Crystal record: Cs2Mg3N2S (P6/mmm)

Cs2Mg3N2S was built from Cs2Zn3N2S (P6/mmm; itself a randomly generated crystal) by replacing Zn by Mg.

How was it computed?
VASP relaxed the cell in LDA, with PBE PAW potentials (N, Mg, S, Cs_sv), a 520 eV cutoff, Gaussian smearing of 0.1 eV. A copy was also relaxed with the machine-learned potential PET-OMat-S.

Computing times, on virtual CPUs of a shared server
Method | k-points | One run
LDA (VASP) | 8×8×6 | 2.8 min on 1 CPU
PET-OMat-S | n/a | under 1 s on 1 CPU
One run is the wall time to compute the 8-atom cell from scratch, at fixed geometry with those k-points, plus any analysis of its bands, orbitals and charges, which differs between methods.

A machine-learned potential finds that this structure, once disturbed, distorts and gains at least 222 meV per atom. The formation energy's elemental references include the S8 molecule.

What does the calculation predict?
Method | Band gap (eV) | Formation energy (eV/atom) | Volume per atom (Å³) | Bulk modulus (GPa)
LDA | 0.28 | −0.417 | 30.23 | n/a
PET-OMat-S | n/a | −0.286 | 33.02 | 24

The LDA gap is so narrow that the bands may be crossed or inverted.

What is known of its stability?
At 0 K, PET-OMat-S finds it unstable, with imaginary vibration at the zone centre (down to 102i cm⁻¹).

Where are the atoms?
data_Cs2Mg3N2S
_symmetry_space_group_name_H-M 'P6/mmm'
_symmetry_Int_Tables_number 191
_cell_length_a 6.493
_cell_length_b 6.493
_cell_length_c 6.623
_cell_angle_alpha 90
_cell_angle_beta 90
_cell_angle_gamma 120
loop_
_atom_site_label
_atom_site_fract_x
_atom_site_fract_y
_atom_site_fract_z
N1 0.3333 0.6667 0
S1 0 0 0.5
Mg1 0 0.5 0
Cs1 0.3333 0.6667 0.5